Relaxed structures from a DFT study of interstitial H at the (112)[1-10] symmetric tilt grain boundary in θ-CuAl2

They can include metastable forms and reference structures, such as a clean host or a free molecule. Learned potentials proposed many of the starting structures, and made any amorphous part.

A slab (92 Al, 46 Cu and 1 H atoms), relaxed in r2SCAN with the first 26 atoms held:
139
Lattice="8.4873 4.8752 0 0 9.7504 0 0 0 36.73" pbc="T T F"
Al 4.653 9.861 16.33
Cu 5.326 12.283 16.344
Cu 1.134 2.365 16.442
Cu 1.128 7.278 16.404
Cu 5.34 7.372 16.353
Al 7.498 8.501 16.944
Al 7.402 13.268 17.236
Al 3.289 3.054 17.622
Al 3.202 7.982 17.62
Al 0.022 5.878 18.091
Al 8.321 5.877 18.073
Cu 2.542 5.522 18.235
Cu 2.274 10.495 18.33
Al 5.314 6.227 18.544
Cu 5.461 8.673 18.502
Al 5.428 11.358 18.605
Al 1.071 3.484 19.176
Al 1.094 8.432 19.334
Cu 7.394 7.242 19.864
Cu 7.496 12.094 19.878
Cu 3.29 2.313 19.969
Cu 3.291 7.186 19.957
Al 6.75 4.679 20.083
Al 3.899 9.619 20.14
Al 6.899 9.654 20.135
Al 3.986 4.658 20.159
Al 3.204 8.315 6.54
Al 3.199 3.48 6.975
Cu 3.197 6.042 7.176
Al 7.554 6.23 7.543
Al 7.322 11.102 7.539
Al 1.127 4.962 7.659
Al 5.257 4.968 7.692
Cu 1.132 7.435 7.792
Cu 5.268 7.443 7.806
Cu 1.136 2.538 7.92
Cu 5.262 12.294 7.932
Al 1.75 9.944 7.955
Al 4.639 9.949 7.976
Al 7.39 8.648 8.604
Al 7.49 13.518 8.595
Al 3.203 7.393 9.348
Al 3.203 2.4 9.47
Cu 1.093 3.789 10.004
Cu 5.311 3.795 10.025
Al 0.333 6.222 10.022
Al 6.063 6.238 10.046
Cu 1.067 8.615 10.009
Cu 5.324 8.626 10.041
Al 0.315 1.347 10.062
Al 6.083 11.109 10.081
Al 3.2 5.057 10.683
Al 3.193 9.832 10.71
Al 7.44 8.579 11.436
Al 7.438 13.452 11.435
Al 1.837 2.514 12.096
Cu 1.074 4.947 12.102
Cu 5.317 4.962 12.131
Al 1.841 7.389 12.088
Al 4.541 7.404 12.114
Cu 1.064 9.822 12.105
Cu 5.321 9.841 12.146
Al 4.558 12.284 12.12
Al 7.439 6.228 12.747
Al 7.439 11.1 12.753
Al 3.195 4.885 13.524
Al 3.19 9.728 13.518
Al 0.255 3.646 14.15
Cu 1.066 1.269 14.181
Al 6.098 3.705 14.21
Cu 1.058 6.145 14.175
Cu 5.324 6.172 14.213
Al 0.271 8.527 14.164
Al 6.084 8.587 14.226
Cu 5.314 11.037 14.23
Al 3.187 2.527 14.851
Al 3.192 7.406 14.861
Al 7.442 5.951 15.543
Al 7.451 10.951 15.559
Al 1.781 4.774 16.07
Al 1.817 9.681 16.084
Al 4.599 4.947 16.242
Al 1.145 1.102 20.705
Al 1.187 5.895 20.694
Al 5.375 7.291 21.39
Al 5.404 12.127 21.387
Cu 7.508 6.04 22.04
Al 2.471 3.542 22.141
Cu 3.277 6.016 22.138
Al 2.492 8.417 22.141
Al 8.305 8.425 22.088
Cu 7.554 10.931 22.091
Al 8.315 13.328 22.069
Cu 3.274 10.9 22.159
Al 5.396 4.735 22.748
Al 5.395 9.613 22.739
Al 1.136 1.24 23.521
Al 1.159 6.097 23.549
Cu 7.531 4.83 24.128
Al 6.687 7.288 24.111
Cu 7.529 9.708 24.15
Al 4.042 2.411 24.227
Cu 3.257 4.811 24.226
Cu 3.234 9.693 24.234
Al 6.77 12.141 24.166
Al 3.972 7.265 24.269
Al 1.153 3.574 24.899
Al 1.153 8.411 24.917
Al 5.374 4.911 25.518
Al 5.371 9.789 25.487
Al 8.188 6.14 26.139
Cu 7.513 8.47 26.22
Cu 7.535 13.338 26.234
Al 2.728 10.975 26.335
Al 8.349 10.965 26.276
Cu 3.221 3.629 26.369
Al 2.542 6.077 26.382
Cu 3.225 8.503 26.389
H 1.138 0.976 26.987
Al 5.31 7.274 27.017
Al 5.335 12.189 27.018
Al 1.033 3.668 27.836
Al 6.55 4.983 27.903
Al 1.041 8.411 27.852
Al 6.456 9.856 27.866
Cu 7.361 7.359 28.546
Cu 3.243 2.365 28.61
Al 3.442 4.802 28.627
Cu 3.268 7.229 28.638
Cu 7.357 12.175 28.585
Al 3.38 9.676 28.659
Al 0.965 1.201 29.069
Al 1.02 6.052 29.057
Cu 5.367 3.696 29.61
Cu 5.339 8.574 29.613
Al 5.349 6.202 29.949
Al 5.315 11.079 29.955
Al 7.594 9.469 30.229
Al 7.644 4.5 30.278

A slab (92 Al, 46 Cu and 1 H atoms), relaxed in r2SCAN with the first 26 atoms held:
139
Lattice="8.4873 4.8752 0 0 9.7504 0 0 0 36.73" pbc="T T F"
Al 4.653 9.861 16.33
Cu 5.326 12.283 16.344
Cu 1.134 2.365 16.442
Cu 1.128 7.278 16.404
Cu 5.34 7.372 16.353
Al 7.498 8.501 16.944
Al 7.402 13.268 17.236
Al 3.289 3.054 17.622
Al 3.202 7.982 17.62
Al 0.022 5.878 18.091
Al 8.321 5.877 18.073
Cu 2.542 5.522 18.235
Cu 2.274 10.495 18.33
Al 5.314 6.227 18.544
Cu 5.461 8.673 18.502
Al 5.428 11.358 18.605
Al 1.071 3.484 19.176
Al 1.094 8.432 19.334
Cu 7.394 7.242 19.864
Cu 7.496 12.094 19.878
Cu 3.29 2.313 19.969
Cu 3.291 7.186 19.957
Al 6.75 4.679 20.083
Al 3.899 9.619 20.14
Al 6.899 9.654 20.135
Al 3.986 4.658 20.159
Al 3.204 8.316 6.542
Al 3.198 3.48 6.973
Cu 3.196 6.043 7.175
Al 7.553 6.231 7.547
Al 7.321 11.102 7.537
Al 1.127 4.963 7.659
Al 5.254 4.969 7.696
Cu 1.131 7.436 7.791
Cu 5.268 7.444 7.806
Cu 1.135 2.539 7.921
Cu 5.262 12.295 7.932
Al 1.749 9.946 7.955
Al 4.639 9.95 7.977
Al 7.389 8.65 8.604
Al 7.489 13.518 8.595
Al 3.202 7.393 9.348
Al 3.203 2.401 9.47
Cu 1.093 3.791 10.005
Cu 5.312 3.796 10.027
Al 0.332 6.222 10.022
Al 6.063 6.239 10.048
Cu 1.067 8.616 10.009
Cu 5.324 8.627 10.042
Al 0.315 1.348 10.063
Al 6.084 11.109 10.081
Al 3.201 5.058 10.683
Al 3.194 9.833 10.71
Al 7.439 8.58 11.436
Al 7.439 13.453 11.435
Al 1.838 2.515 12.096
Cu 1.074 4.947 12.102
Cu 5.318 4.962 12.134
Al 1.841 7.389 12.088
Al 4.541 7.404 12.114
Cu 1.065 9.822 12.105
Cu 5.321 9.842 12.147
Al 4.559 12.285 12.121
Al 7.44 6.229 12.747
Al 7.44 11.1 12.753
Al 3.195 4.885 13.524
Al 3.19 9.727 13.519
Cu 1.067 1.27 14.181
Al 0.256 3.646 14.151
Al 6.1 3.705 14.212
Cu 1.058 6.145 14.175
Cu 5.325 6.173 14.215
Al 0.272 8.527 14.163
Al 6.085 8.587 14.227
Cu 5.314 11.038 14.23
Al 3.188 2.527 14.854
Al 3.192 7.405 14.861
Al 7.444 5.953 15.543
Al 7.451 10.951 15.56
Al 1.778 4.774 16.071
Al 1.816 9.681 16.084
Al 4.597 4.947 16.242
Al 1.14 1.105 20.713
Al 1.185 5.899 20.693
Al 5.375 7.285 21.393
Al 5.405 12.13 21.387
Al 2.468 3.54 22.139
Cu 3.276 6.013 22.131
Cu 7.502 6.037 22.053
Al 2.493 8.412 22.131
Al 8.303 8.422 22.091
Cu 7.552 10.93 22.093
Al 8.309 13.329 22.07
Cu 3.273 10.904 22.15
Al 5.404 9.609 22.731
Al 5.392 4.739 22.781
Al 1.134 1.228 23.544
Al 1.163 6.089 23.554
Cu 7.511 4.829 24.146
Al 4.017 2.384 24.248
Cu 3.275 4.806 24.211
Al 4.029 7.259 24.237
Al 6.755 7.261 24.176
Cu 3.248 9.691 24.211
Cu 7.536 9.696 24.155
Al 6.753 12.131 24.171
Al 1.138 8.441 24.827
Al 1.162 3.57 24.905
Al 5.372 9.81 25.465
Al 5.389 4.91 25.637
Cu 7.462 13.341 26.24
Cu 3.252 3.601 26.331
Al 2.559 6.09 26.316
Al 8.266 6.074 26.26
Cu 3.299 8.503 26.345
Cu 7.544 8.464 26.253
Al 2.497 10.941 26.349
Al 8.344 10.961 26.263
Al 5.367 7.227 26.998
Al 5.355 12.239 27.105
Al 1.103 8.42 27.509
Al 1.083 3.637 27.802
Al 6.39 9.85 27.832
Al 7.15 4.795 28.38
Al 3.519 4.797 28.476
Cu 3.269 2.355 28.587
Cu 7.401 7.341 28.57
Cu 7.43 12.079 28.627
Cu 3.295 7.243 28.671
Al 3.435 9.661 28.659
Al 1.051 1.172 28.92
Al 1.124 6.06 29.049
Cu 5.392 8.553 29.635
Cu 5.361 3.714 29.657
Al 5.368 6.162 29.834
Al 5.347 11.08 29.971
Al 7.639 9.497 30.132
Al 1.002 8.515 30.151
H 5.433 4.847 30.967

A slab (92 Al and 46 Cu atoms), relaxed in r2SCAN with the first 26 atoms held:
138
Lattice="8.4873 4.8752 0 0 9.7504 0 0 0 36.73" pbc="T T F"
Al 4.653 9.861 16.33
Cu 5.326 12.283 16.344
Cu 1.134 2.365 16.442
Cu 1.128 7.278 16.404
Cu 5.34 7.372 16.353
Al 7.498 8.501 16.944
Al 7.402 13.268 17.236
Al 3.289 3.054 17.622
Al 3.202 7.982 17.62
Al 0.022 5.878 18.091
Al 8.321 5.877 18.073
Cu 2.542 5.522 18.235
Cu 2.274 10.495 18.33
Al 5.314 6.227 18.544
Cu 5.461 8.673 18.502
Al 5.428 11.358 18.605
Al 1.071 3.484 19.176
Al 1.094 8.432 19.334
Cu 7.394 7.242 19.864
Cu 7.496 12.094 19.878
Cu 3.29 2.313 19.969
Cu 3.291 7.186 19.957
Al 6.75 4.679 20.083
Al 3.899 9.619 20.14
Al 6.899 9.654 20.135
Al 3.986 4.658 20.159
Al 3.206 8.313 6.545
Al 3.2 3.478 6.974
Cu 3.198 6.04 7.174
Al 7.555 6.229 7.544
Al 7.323 11.1 7.541
Al 1.129 4.961 7.662
Al 5.256 4.967 7.694
Cu 1.133 7.433 7.792
Cu 5.269 7.441 7.806
Cu 1.137 2.537 7.92
Cu 5.263 12.292 7.932
Al 1.75 9.944 7.956
Al 4.642 9.947 7.978
Al 7.39 8.646 8.604
Al 7.491 13.517 8.595
Al 3.204 7.388 9.35
Al 3.204 2.399 9.47
Cu 1.093 3.788 10.005
Cu 5.312 3.793 10.026
Al 0.333 6.219 10.024
Al 6.064 6.236 10.046
Cu 1.069 8.613 10.009
Cu 5.325 8.624 10.042
Al 0.316 1.345 10.062
Al 6.084 11.107 10.082
Al 3.201 5.054 10.684
Al 3.195 9.831 10.709
Al 7.44 8.577 11.437
Al 7.44 13.451 11.435
Al 1.839 2.513 12.095
Cu 1.074 4.944 12.103
Cu 5.319 4.96 12.133
Al 1.842 7.387 12.088
Al 4.543 7.402 12.115
Cu 1.067 9.82 12.104
Cu 5.321 9.84 12.147
Al 4.559 12.284 12.121
Al 7.441 6.225 12.747
Al 7.44 11.098 12.753
Al 3.196 4.883 13.523
Al 3.191 9.725 13.52
Cu 1.069 1.268 14.18
Al 0.257 3.644 14.151
Al 6.101 3.705 14.212
Cu 1.058 6.144 14.175
Cu 5.326 6.171 14.215
Al 0.272 8.525 14.162
Al 6.085 8.586 14.226
Cu 5.315 11.036 14.231
Al 3.188 2.528 14.854
Al 3.192 7.401 14.862
Al 7.445 5.952 15.542
Al 7.451 10.952 15.56
Al 1.78 4.774 16.07
Al 1.814 9.68 16.085
Al 4.598 4.947 16.243
Al 1.136 1.102 20.713
Al 1.186 5.896 20.692
Al 5.375 7.281 21.39
Al 5.406 12.136 21.383
Al 2.472 3.544 22.144
Cu 3.277 6.009 22.134
Cu 7.501 6.032 22.062
Al 2.487 8.411 22.12
Al 8.304 8.421 22.088
Cu 3.274 10.91 22.142
Cu 7.551 10.934 22.092
Al 8.302 13.331 22.079
Al 5.403 9.61 22.724
Al 5.395 4.733 22.795
Al 1.132 1.225 23.541
Al 1.165 6.091 23.551
Cu 7.534 9.702 24.143
Al 4.016 2.391 24.247
Cu 3.282 4.81 24.229
Cu 7.51 4.826 24.177
Al 4.026 7.259 24.224
Al 6.749 7.255 24.165
Cu 3.247 9.695 24.184
Al 6.756 12.141 24.186
Al 1.128 8.447 24.823
Al 1.18 3.567 24.883
Al 5.371 9.761 25.469
Al 5.391 4.911 25.652
Cu 7.563 8.445 26.199
Al 8.364 10.971 26.231
Al 2.58 6.087 26.344
Al 8.238 6.056 26.314
Cu 3.272 8.501 26.289
Al 2.476 10.954 26.301
Cu 7.454 13.367 26.303
Cu 3.258 3.634 26.371
Al 5.362 7.293 26.939
Al 5.351 12.106 26.93
Al 1.128 8.392 27.508
Al 1.044 3.678 27.767
Al 6.505 9.799 27.834
Cu 3.307 2.349 28.525
Cu 7.434 7.345 28.544
Al 3.501 9.666 28.536
Cu 7.405 12.049 28.518
Al 7.41 4.755 28.649
Al 3.307 4.791 28.666
Cu 3.235 7.266 28.668
Al 1.148 1.23 28.92
Al 1.038 6.077 29.165
Cu 5.348 3.666 29.291
Al 5.371 6.169 29.529
Cu 5.392 8.555 29.603
Al 5.36 11.077 29.874
Al 1.246 8.57 30.162
Al 7.606 9.471 30.235

A slab (92 Al, 46 Cu and 1 H atoms), relaxed in r2SCAN with the first 26 atoms held:
139
Lattice="8.4873 4.8752 0 0 9.7504 0 0 0 36.73" pbc="T T F"
Al 4.653 9.861 16.33
Cu 5.326 12.283 16.344
Cu 1.134 2.365 16.442
Cu 1.128 7.278 16.404
Cu 5.34 7.372 16.353
Al 7.498 8.501 16.944
Al 7.402 13.268 17.236
Al 3.289 3.054 17.622
Al 3.202 7.982 17.62
Al 0.022 5.878 18.091
Al 8.321 5.877 18.073
Cu 2.542 5.522 18.235
Cu 2.274 10.495 18.33
Al 5.314 6.227 18.544
Cu 5.461 8.673 18.502
Al 5.428 11.358 18.605
Al 1.071 3.484 19.176
Al 1.094 8.432 19.334
Cu 7.394 7.242 19.864
Cu 7.496 12.094 19.878
Cu 3.29 2.313 19.969
Cu 3.291 7.186 19.957
Al 6.75 4.679 20.083
Al 3.899 9.619 20.14
Al 6.899 9.654 20.135
Al 3.986 4.658 20.159
Al 3.205 8.315 6.544
Al 3.2 3.48 6.976
Cu 3.199 6.042 7.18
Al 7.556 6.23 7.543
Al 7.324 11.102 7.539
Al 1.128 4.962 7.66
Al 5.26 4.968 7.69
Cu 1.133 7.436 7.792
Cu 5.27 7.443 7.806
Cu 1.137 2.539 7.921
Cu 5.264 12.294 7.93
Al 1.751 9.946 7.956
Al 4.641 9.949 7.976
Al 7.391 8.648 8.604
Al 7.491 13.519 8.595
Al 3.203 7.394 9.35
Al 3.204 2.4 9.471
Cu 1.094 3.789 10.006
Cu 5.312 3.795 10.024
Al 0.333 6.222 10.023
Al 6.064 6.237 10.045
Cu 1.068 8.616 10.01
Cu 5.326 8.626 10.04
Al 0.316 1.347 10.063
Al 6.085 11.109 10.08
Al 3.201 5.056 10.681
Al 3.195 9.833 10.71
Al 7.441 8.58 11.437
Al 7.438 13.452 11.434
Al 1.839 2.514 12.097
Cu 1.076 4.947 12.103
Cu 5.317 4.962 12.13
Al 1.842 7.39 12.088
Al 4.542 7.404 12.113
Cu 1.065 9.821 12.106
Cu 5.322 9.841 12.146
Al 4.559 12.284 12.12
Al 7.44 6.228 12.747
Al 7.441 11.099 12.753
Al 3.197 4.883 13.524
Al 3.192 9.728 13.519
Cu 1.066 1.269 14.182
Al 0.257 3.646 14.151
Al 6.097 3.705 14.209
Cu 1.06 6.145 14.176
Cu 5.324 6.173 14.212
Al 0.271 8.527 14.165
Al 6.087 8.587 14.226
Cu 5.316 11.037 14.23
Al 3.189 2.526 14.851
Al 3.193 7.406 14.863
Al 7.441 5.95 15.543
Al 7.452 10.951 15.559
Al 1.78 4.774 16.072
Al 1.818 9.681 16.084
Al 4.6 4.947 16.241
Al 1.143 1.108 20.706
Al 1.183 5.894 20.694
Al 5.376 7.296 21.4
Al 5.402 12.123 21.385
Cu 7.51 6.039 22.044
Al 2.467 3.539 22.138
Cu 3.274 6.013 22.137
Al 2.487 8.415 22.133
Al 8.303 8.426 22.089
Cu 3.27 10.901 22.148
Cu 7.549 10.928 22.1
Al 8.309 13.326 22.068
Al 5.394 4.733 22.73
Al 5.399 9.613 22.772
Al 1.144 1.224 23.537
Al 1.158 6.109 23.546
Cu 7.526 4.842 24.131
Al 4.01 2.393 24.245
Cu 3.242 4.813 24.226
Al 4.017 7.269 24.238
Al 6.746 7.265 24.162
Cu 3.263 9.692 24.211
Cu 7.53 9.699 24.163
Al 6.727 12.144 24.153
Al 1.155 3.552 24.895
Al 1.16 8.466 24.899
Al 5.36 4.924 25.472
Al 5.379 9.794 25.567
Cu 7.516 8.463 26.238
Al 8.355 11.005 26.184
Cu 7.512 13.351 26.196
Al 8.359 6.086 26.256
Cu 3.251 8.507 26.339
Al 2.565 10.965 26.34
Cu 3.251 3.631 26.366
Al 2.548 6.093 26.351
Al 5.327 7.321 27.015
Al 5.337 12.113 27.026
Al 1.075 3.584 27.765
Al 6.415 4.968 27.832
Al 1.074 8.568 27.77
Al 6.754 9.891 28.007
Cu 7.401 7.214 28.475
Al 3.555 9.701 28.542
Cu 7.388 12.318 28.532
Cu 3.301 2.385 28.607
Al 3.467 4.824 28.626
Cu 3.276 7.261 28.581
Al 0.973 6.073 28.79
Al 1.107 1.222 29.038
Cu 5.46 8.599 29.589
Cu 5.391 3.723 29.662
Al 5.383 11.09 29.932
Al 5.361 6.243 29.961
Al 7.671 4.645 30.142
Al 7.917 8.884 30.211
H 0.111 4.011 31.64
